Relaxed crystal structures

ScRhTe (F-43m), relaxed in r2SCAN+D4:
{"group": "F-43m", "cell": {"a": 6.255}, "sites": [["Sc", "4a", 0, 0, 0], ["Te", "4b", 0.5, 0.5, 0.5], ["Rh", "4c", 0.25, 0.25, 0.25]]}

ThTeI2 (C2/m), relaxed in r2SCAN+D4:
{"group": "C2/m", "cell": {"a": 14.253, "b": 4.339, "c": 9.811, "beta": 90.58}, "sites": [["Th", "4i", 0.2553, 0, 0.2286], ["Te", "4i", 0.3547, 0, 0.9371], ["I", "4i", 0.3503, 0, 0.5682], ["I", "4i", 0.9188, 0, 0.2553]]}

ThTeF2 (P21/m), relaxed in r2SCAN+D4:
{"group": "P2_1/m", "cell": {"a": 6.555, "b": 4.108, "c": 7.247, "beta": 121.35}, "sites": [["Th", "2e", 0.3369, 0.25, 0.1461], ["Te", "2e", 0.268, 0.25, 0.5411], ["F", "2e", 0.9062, 0.25, 0.8896], ["F", "2e", 0.6429, 0.25, 0.0456]]}

ThTeCl2 (P21/m), relaxed in r2SCAN+D4:
{"group": "P2_1/m", "cell": {"a": 7.221, "b": 4.394, "c": 8.13, "beta": 119.46}, "sites": [["Th", "2e", 0.3525, 0.25, 0.1893], ["Te", "2e", 0.3167, 0.25, 0.5645], ["Cl", "2e", 0.9302, 0.25, 0.83], ["Cl", "2e", 0.6872, 0.25, 0.0741]]}

ThTeIF (P21/m), relaxed in r2SCAN+D4:
{"group": "P2_1/m", "cell": {"a": 6.218, "b": 4.156, "c": 9.212, "beta": 111.66}, "sites": [["Th", "2e", -0.106, 0.25, 0.2123], ["Te", "2e", 0.3067, 0.25, 0.0728], ["I", "2e", 0.299, 0.25, 0.5771], ["F", "2e", 0.0769, 0.75, 0.2712]]}

ThTeClF (P21/m), relaxed in r2SCAN+D4:
{"group": "P2_1/m", "cell": {"a": 6.047, "b": 4.094, "c": 8.756, "beta": 114.65}, "sites": [["Th", "2e", 0.9107, 0.25, 0.233], ["Te", "2e", 0.3097, 0.25, 0.0774], ["Cl", "2e", 0.2639, 0.25, 0.5851], ["F", "2e", 0.1121, 0.75, 0.2993]]}

ThTeClF (P21/m), relaxed in r2SCAN+D4:
{"group": "P2_1/m", "cell": {"a": 6.537, "b": 4.189, "c": 7.708, "beta": 113.05}, "sites": [["Th", "2e", 0.3678, 0.25, 0.1765], ["Te", "2e", 0.2983, 0.25, 0.571], ["Cl", "2e", 0.9493, 0.25, 0.8291], ["F", "2e", 0.6224, 0.25, 0.0155]]}
